Relaxed surfaces of CaAg3HfTa3O12 (R3c)

Miller indices refer to the conventional cell with roughly a = 11.1 Å, c = 13.8 Å. A slab's termination, or an adsorbate's site, needn't be the most stable one. Unless it was free, the lattice is the bulk crystal's, which may come from another functional.

A (10-14) slab (24 Ag, 8 Ca, 8 Hf, 96 O and 24 Ta atoms), relaxed in r2SCAN with the first 48 atoms held:
160
Lattice="11.0794 0 0 0 13.6083 0 0 0 27.9505" pbc="T T F"
O 1.552 3.889 12.044
O 9.528 10.693 12.044
O 7.105 3.891 12.207
O 3.975 10.695 12.207
O 9.92 3.25 12.275
O 1.159 10.054 12.275
O 4.35 3.276 12.423
O 6.73 10.08 12.423
O 2.417 1.355 13.127
O 7.91 1.354 13.12
O 3.169 8.158 13.12
O 8.662 8.159 13.127
Ag 0.006 1.358 13.16
Hf 0 4.761 13.151
Ta 5.508 4.797 13.173
Ag 11.074 8.162 13.16
Hf 0 11.566 13.151
Ta 5.571 11.601 13.173
Ca 5.54 1.41 13.291
Ca 5.54 8.214 13.291
O 6.72 6.22 13.823
O 4.359 13.024 13.823
O 1.209 6.244 13.9
O 9.87 13.048 13.9
O 3.982 5.611 14.051
O 9.489 5.623 14.125
O 1.591 12.427 14.125
O 7.097 12.415 14.051
O 5.932 3.56 14.63
O 5.147 10.364 14.63
Ta 2.763 0.224 14.831
Ta 8.348 0.276 14.813
O 0.381 3.654 14.839
Ag 2.769 3.662 14.791
Ag 8.316 3.653 14.794
Ta 8.316 7.029 14.831
Ta 2.732 7.08 14.813
Ag 2.763 10.457 14.794
Ag 8.31 10.466 14.791
O 10.698 10.458 14.839
O 3.988 1.672 15.314
O 7.091 8.477 15.314
O 6.699 1.033 15.546
O 9.514 1.675 15.478
O 4.38 7.838 15.546
O 1.565 8.479 15.478
O 1.19 1.06 15.693
O 9.889 7.864 15.693
O 2.666 4.27 6.836
O 8.414 11.074 6.836
Ag 3.819 2.522 7.087
O 8.334 3.908 7.083
Ag 7.261 9.327 7.087
O 2.745 10.713 7.083
Ag 8.323 1.683 7.878
Ag 2.756 8.487 7.878
O 5.089 1.341 8.221
O 5.991 8.145 8.221
Ta 2.715 4.9 8.529
Ta 8.364 11.704 8.529
O 10.599 1.583 8.567
Ta 8.279 4.852 8.59
O 0.481 8.387 8.567
Ta 2.801 11.656 8.59
O 3.791 6.403 8.71
O 7.288 13.207 8.71
O 9.532 6.24 8.759
O 1.547 13.045 8.759
Ag 5.645 3.337 9.012
O 6.512 5.348 9.029
O 0.993 5.442 9.028
Ag 5.434 10.141 9.012
O 4.567 12.153 9.029
O 10.086 12.246 9.028
Ta 0.03 0.323 9.772
Hf 5.556 0.262 9.756
O 3.066 3.557 9.824
Hf 5.524 7.066 9.756
Ta 11.05 7.127 9.772
O 8.013 10.361 9.824
O 8.791 3.591 9.897
O 2.289 10.395 9.897
Ca 0.029 3.561 10.159
Ca 11.05 10.365 10.159
O 1.23 1.6 10.631
O 6.758 1.675 10.645
O 9.849 8.404 10.631
O 4.321 8.479 10.645
O 3.992 1.005 10.921
O 9.504 0.968 10.867
O 1.575 7.772 10.867
O 7.087 7.809 10.921
O 10.685 5.787 11.4
O 0.394 12.592 11.4
Ta 2.83 2.415 11.524
Ta 8.273 2.418 11.526
Ag 2.774 5.877 11.537
Ta 2.806 9.222 11.526
Ta 8.249 9.219 11.524
Ag 8.305 12.681 11.537
O 5.144 5.893 11.618
Ag 8.341 5.878 11.57
Ag 2.738 12.682 11.57
O 5.936 12.697 11.618
Ca 0.008 5.854 16.146
Ca 11.071 12.658 16.146
Hf 5.533 2.584 16.32
Ag 5.594 5.91 16.301
Hf 5.547 9.388 16.32
Ag 5.486 12.714 16.301
Ta 0.015 2.467 16.361
O 2.279 5.925 16.385
Ta 11.065 9.271 16.361
O 8.8 12.729 16.385
O 7.998 6.032 16.479
O 3.082 12.836 16.479
O 4.21 4.067 16.947
O 6.87 10.871 16.947
O 9.87 3.992 17.211
O 1.209 10.796 17.211
O 1.441 3.349 17.358
O 6.889 3.701 17.446
O 9.639 10.153 17.358
O 4.19 10.505 17.446
O 10.709 1.109 17.768
O 0.371 7.913 17.768
Ta 2.744 4.647 18.04
Ta 8.336 11.451 18.04
O 5.242 1.55 18.147
Ta 8.368 4.729 18.147
O 5.837 8.354 18.147
Ta 2.712 11.533 18.147
O 3.581 6.339 18.724
O 7.498 13.143 18.724
O 9.236 6.38 18.982
O 1.844 13.185 18.982
Ag 2.764 1.568 19.082
Ag 8.315 8.372 19.082
O 1.084 5.293 19.16
O 9.995 12.097 19.16
Ta 5.901 0.25 19.302
Ta 5.178 7.054 19.302
Hf 11.048 0.147 19.395
O 6.423 5.695 19.426
Hf 0.031 6.951 19.395
O 4.656 12.499 19.426
O 3.459 3.622 19.459
O 7.62 10.426 19.459
Ca 5.84 3.457 19.619
Ca 5.24 10.261 19.619
O 8.322 3.735 19.672
O 2.758 10.539 19.672
Ag 0.294 3.361 19.978
Ag 10.785 10.165 19.978
O 6.261 1.362 20.736
O 4.819 8.166 20.736
O 10.674 1.462 20.767
Ag 8.51 1.647 20.807
O 0.406 8.267 20.767
Ag 2.57 8.451 20.807

A (11-20) slab (12 Ag, 4 Ca, 4 Hf, 48 O and 12 Ta atoms), relaxed in r2SCAN with the first 28 atoms held:
80
Lattice="7.9014 0 0 0.2672 11.2652 0 0 0 26.1121" pbc="T T F"
O 0.288 3.934 11.446
O 3.77 1.691 11.495
O 3.853 7.26 11.467
O 0.529 9.671 11.476
O 0.3 1.252 11.844
O 3.822 9.965 11.838
O 3.823 4.427 11.851
O 0.488 6.935 11.877
O 6.002 2.838 12.657
O 6.14 8.475 12.703
Ta 4.057 2.895 13.018
Ag 2.147 5.681 13.05
Ta 0.284 8.496 13.049
Ag 2.006 0.054 13.057
Ag 5.956 0.054 13.055
Ta 0.106 2.895 13.094
Ag 6.098 5.681 13.062
Ta 4.235 8.496 13.063
O 2.19 8.475 13.409
O 2.051 2.838 13.455
O 4.439 6.935 14.235
O 4.251 1.252 14.268
O 7.773 4.427 14.261
O 7.773 9.965 14.274
O 7.721 1.691 14.617
O 7.804 7.26 14.645
O 4.48 9.671 14.636
O 4.239 3.934 14.667
O 1.65 8.639 6.681
O 2.751 3.003 6.884
Ca 3.717 8.492 7.649
Ta 4.351 2.775 7.655
Ag 1.035 2.314 7.866
Ag 6.101 6.517 8.132
Ta 0.798 8.43 8.266
O 4.309 1.232 8.512
O 4.128 6.488 8.52
O 0.186 6.575 8.54
O 7.769 9.985 8.814
O 4.756 9.769 8.97
O 7.472 1.616 9.079
O 4.553 3.887 9.053
O 2.215 8.387 9.315
O 1.901 0.192 9.812
O 2.182 5.29 9.998
Hf 4.171 11.102 10.247
Ta 0.039 0.015 10.295
Ag 2.063 2.735 10.345
Ta 3.991 5.791 10.323
Ag 6.123 8.614 10.292
Ca 5.993 2.544 10.466
O 6.041 5.538 10.542
Hf 0.232 5.668 10.456
O 5.962 0.212 10.697
O 2.012 0.212 15.416
Ca 2.043 2.544 15.646
O 2.091 5.538 15.57
Hf 4.183 5.668 15.656
Ta 3.99 0.015 15.817
Ag 6.013 2.735 15.767
Ta 7.942 5.791 15.789
Ag 2.173 8.614 15.82
Hf 8.122 11.102 15.865
O 6.132 5.29 16.114
O 5.851 0.192 16.3
O 6.166 8.387 16.797
O 3.521 1.616 17.033
O 0.602 3.887 17.059
O 0.806 9.769 17.142
O 3.818 9.985 17.298
O 0.358 1.232 17.6
O 0.178 6.488 17.592
O 4.137 6.575 17.572
Ta 4.748 8.43 17.846
Ag 2.15 6.517 17.981
Ag 4.986 2.314 18.246
Ta 0.4 2.775 18.457
Ca 7.668 8.492 18.463
O 6.702 3.003 19.228
O 5.6 8.639 19.431

A (10-10) slab (24 Ag, 8 Ca, 8 Hf, 96 O and 24 Ta atoms), relaxed in r2SCAN with the first 72 atoms held:
160
Lattice="11.0794 0 0 0 13.9151 0 0 0 27.1872" pbc="T T F"
O 5.932 1.035 11.219
Ag 2.769 1.221 11.178
Ag 8.316 1.221 11.188
O 0.381 1.263 11.202
Ta 2.808 4.725 11.171
Ta 8.303 4.725 11.225
O 5.147 7.992 11.219
Ag 2.763 8.179 11.188
Ag 8.31 8.179 11.178
O 10.698 8.22 11.202
Ta 2.777 11.683 11.225
Ta 8.271 11.683 11.171
O 9.899 3.501 11.642
O 4.33 3.582 11.646
O 1.181 10.459 11.642
O 6.749 10.54 11.646
O 1.558 3.508 12.292
O 7.13 3.582 12.306
O 3.949 10.54 12.306
O 9.522 10.466 12.292
Ta 0.032 2.406 12.758
Hf 5.54 2.373 12.784
O 3.169 5.821 12.779
O 8.662 5.828 12.78
Ag 11.074 5.859 12.788
Ca 5.54 6 12.784
Hf 5.54 9.331 12.784
Ta 11.048 9.364 12.758
Ag 0.006 12.817 12.788
O 2.417 12.785 12.78
O 7.91 12.778 12.779
Ca 5.54 12.958 12.784
O 3.988 1.035 13.227
O 7.091 7.992 13.227
O 9.514 1.189 13.281
O 1.565 8.147 13.281
O 6.699 1.035 13.907
O 1.19 1.182 13.932
O 4.38 7.992 13.907
O 9.889 8.14 13.932
Ta 2.763 0.087 14.424
Ta 8.348 0.087 14.369
O 10.687 3.354 14.417
Ag 2.771 3.54 14.376
Ag 8.303 3.54 14.386
O 5.158 3.582 14.401
Ta 2.732 7.045 14.369
Ta 8.316 7.045 14.424
O 0.392 10.311 14.417
Ag 2.776 10.498 14.386
O 5.921 10.54 14.401
Ag 8.309 10.498 14.376
O 6.72 5.821 14.84
O 1.209 5.901 14.844
O 4.359 12.778 14.84
O 9.87 12.859 14.844
O 3.982 5.828 15.491
O 9.489 5.901 15.505
O 7.097 12.785 15.491
O 1.591 12.859 15.505
O 3.123 1.189 15.978
Ag 5.534 1.221 15.987
O 8.709 1.182 15.977
Ca 0 1.362 15.983
Hf 0 4.693 15.983
Ta 5.508 4.725 15.957
O 2.371 8.14 15.977
O 7.957 8.147 15.978
Ag 5.545 8.179 15.987
Ca 0 8.319 15.983
Hf 0 11.65 15.983
Ta 5.571 11.683 15.957
O 8.266 2.919 6.562
O 3.095 3.051 6.646
O 2.814 9.876 6.562
O 7.984 10.008 6.646
Ag 6.994 4.508 6.986
Ag 1.7 4.601 6.962
Ag 4.085 11.466 6.986
Ag 9.38 11.559 6.962
O 0.321 5.591 8.101
O 5.971 5.885 8.061
O 10.758 12.549 8.101
O 5.109 12.843 8.061
Ta 8.302 2.21 8.234
Ta 2.777 9.167 8.234
O 1.57 0.972 8.273
Ta 2.878 2.247 8.259
O 9.51 7.93 8.273
Ta 8.202 9.205 8.259
O 7.064 0.867 8.46
O 4.015 7.825 8.46
O 10.025 1.686 8.739
O 1.055 8.644 8.739
O 4.478 1.538 8.937
O 6.601 8.495 8.937
Hf 0.099 -0.001 9.402
Ag 5.554 3.614 9.45
Hf 10.98 6.956 9.402
Ag 5.526 10.571 9.45
Ta 5.464 6.89 9.498
Ta 5.615 13.848 9.498
O 2.301 3.44 9.627
O 7.976 3.466 9.603
Ca 11.046 3.823 9.613
O 3.103 10.423 9.603
O 8.779 10.397 9.627
Ca 0.033 10.781 9.613
O 4.037 5.705 10.087
O 9.559 5.669 10.115
O 1.52 12.626 10.115
O 7.042 12.663 10.087
O 1.266 5.811 10.656
O 6.777 5.878 10.705
O 4.303 12.835 10.705
O 9.813 12.769 10.656
O 7.165 3.521 16.424
O 3.914 10.479 16.424
O 1.582 3.429 16.474
O 9.497 10.387 16.474
O 9.968 3.299 17.149
O 4.519 3.444 17.117
O 1.112 10.257 17.149
O 6.56 10.401 17.117
Ag 8.37 6.045 17.533
O 0.256 6.054 17.548
Ag 2.709 13.002 17.533
O 10.824 13.012 17.548
Ta 8.277 2.507 17.586
O 6.052 5.654 17.639
Ta 2.802 9.465 17.586
O 5.027 12.611 17.639
Ta 2.816 2.671 17.757
Ta 8.264 9.629 17.757
O 6.811 1.233 18.07
O 4.269 8.191 18.07
O 1.232 1.393 18.206
O 9.847 8.351 18.206
Hf 5.396 0.179 18.868
Hf 5.684 7.137 18.868
Ta 11.036 0.247 18.973
O 9.392 1.152 18.998
O 3.91 1.471 18.967
O 2.776 3.944 19.047
Ta 0.043 7.204 18.973
O 1.688 8.109 18.998
O 7.169 8.428 18.967
O 8.304 10.901 19.047
O 7.748 3.58 19.101
O 3.331 10.537 19.101
Ca 5.38 3.929 19.269
Ca 5.699 10.887 19.269
Ag 2.792 6.12 19.431
Ag 8.288 13.078 19.431
Ag 9.135 4.895 19.905
Ag 1.944 11.852 19.905
O 5.066 5.943 20.224
O 6.014 12.9 20.224
O 10.573 6.292 20.459
O 0.506 13.25 20.459

A (10-11) slab (12 Ag, 4 Ca, 4 Hf, 48 O and 12 Ta atoms), relaxed in r2SCAN with the first 32 atoms held:
80
Lattice="7.9014 0 0 -0.1336 7.9003 0 0 0 30.9041" pbc="T T F"
O 3.663 1.992 13.04
O 5.85 0.361 13.136
O 1.767 4.336 13.185
O 7.468 6 13.172
Ta 7.795 0.149 13.433
Hf 3.785 4.047 13.436
Ta 7.738 4.099 13.443
Ta 3.844 0.095 13.488
O 5.838 3.654 13.6
O 0.128 2.059 13.675
O 3.998 6.069 13.729
O 1.766 7.701 13.705
O 7.48 7.633 15.337
O 4.079 0.369 15.393
Ag 1.803 2.112 15.409
Ag 5.754 2.103 15.418
O 0.097 4.349 15.388
Ag 5.686 6.053 15.417
O 3.463 3.829 15.453
Ca 1.656 6.141 15.495
O 1.888 0.32 16.99
O 7.413 2.176 17.134
O 5.712 4.348 17.122
O 3.422 6.06 17.085
Ta 3.787 0.17 17.437
Hf 7.736 0.163 17.386
Ta 3.667 4.119 17.383
Ta 7.617 4.11 17.392
O 0.128 6.017 17.55
O 1.761 3.853 17.625
O 4.048 2.12 17.655
O 5.584 7.816 17.678
O 3.551 3.599 7.548
Ag 2.044 2.054 7.637
O 2.048 0.074 8.964
O 0.06 2.126 8.957
O 3.953 6.04 9.102
Ta 3.901 4.095 9.238
O 5.882 3.871 9.28
O 7.735 5.921 9.409
Hf 0.013 0.079 9.547
Ta 7.795 3.97 9.62
Ta 3.874 0.01 9.652
O 5.86 0.2 9.657
O 1.864 4.096 9.706
O 3.883 1.968 9.788
Ag 1.843 5.863 11.333
O 0.258 0.328 11.45
Ag 1.951 2.183 11.362
Ca 5.548 2.239 11.436
O 7.527 3.624 11.44
O 4.165 4.188 11.389
Ag 5.732 5.97 11.352
O 3.488 7.605 11.46
O 7.292 3.895 19.314
O 4.126 4.435 19.282
O 3.35 7.82 19.319
O -0.003 0.549 19.376
Ca 5.856 1.995 19.368
Ag 1.775 2.114 19.403
Ag 1.681 6.134 19.394
Ag 5.876 6.076 19.377
O 5.733 0.027 20.933
O 3.966 2.117 20.978
O 1.704 3.888 21.07
Hf 3.713 4.165 21.139
O -0.06 6.106 21.072
Ta 3.797 0.207 21.45
Ta 7.719 0.264 21.392
O 7.389 2.173 21.524
Ta 7.702 4.178 21.525
O 1.789 0.297 21.601
O 3.366 6.086 21.814
O 5.66 4.229 21.891
Ag 5.642 2.093 23.2
Ag 5.648 6.256 23.164
Ca 1.426 6.423 23.158
O 7.425 7.708 23.211
O 4.14 0.403 23.252
O 0.233 4.522 23.261
